Computed properties of NaLi5TePo2 (Imm2)

NaLi5TePo2 was built from Na6SePo2 (Immm; itself a constructed crystal) by replacing Se by Te, then replacing 83.3% of the Na by Li in an ordered pattern.

How was it computed?
Structure relaxed by r2SCAN in our DFT code. Relaxed separately: PBEsol (our DFT code) and the machine-learned potential PET-MAD-S 1.6.

Computing times, on virtual CPUs of a shared AMD EPYC server
Method | k-points | One run
r2SCAN (our DFT code) | 5×5×5 | 74 s on 1 CPU
PBEsol (our DFT code) | 5×5×5 | 73 s on 1 CPU
HSE06 (VASP) | 3×3×3 | not given
PET-MAD-S 1.6 | n/a | under 1 s on 1 CPU
One run is the wall time to compute the 9-atom cell from scratch, at fixed geometry with those k-points, plus any analysis of its bands, orbitals and charges, which differs between methods.

Spin-orbit coupling is left out of the properties listed below, though the crystal holds Te. Spin-orbit coupling splits the 6p bands of Po by 2 eV or more, so the gaps, masses and densities of states of a method without it are rough.

Where are the atoms?
data_NaLi5TePo2
_symmetry_space_group_name_H-M 'Imm2'
_symmetry_Int_Tables_number 44
_cell_length_a 4.797
_cell_length_b 14.407
_cell_length_c 6.792
_cell_angle_alpha 90
_cell_angle_beta 90
_cell_angle_gamma 90
loop_
_atom_site_label
_atom_site_fract_x
_atom_site_fract_y
_atom_site_fract_z
Li1 0 0 0.7496
Na1 0 0 0.2565
Li2 0 0.335 0.7496
Li3 0 0.3352 0.2456
Te1 0 0.5 0.021
Po1 0 0.1721 0.9913

What is known of its stability?
At 0 K, r2SCAN finds no imaginary vibration at the zone centre. Its r2SCAN energy of mixing from Na6TePo2 and Li6TePo2 in the Immm structure is +18 meV/atom.

What does the calculation predict?
Property | Method and value
Band gap (eV) | r2SCAN gives 2.67, PBEsol gives 2.03
Formation energy (eV/atom) | r2SCAN gives −1.043, PBEsol gives −0.867, PET-MAD-S 1.6 gives −1.049
Volume per atom (Å³) | r2SCAN gives 26.08, PBEsol gives 25.35, PET-MAD-S 1.6 gives 25.91
Mean static permittivity | r2SCAN gives 9.0, PBEsol gives 9.3

In r2SCAN the gap is direct; the valence edge is mainly Po p; the conduction edge is mainly Li s and Po s.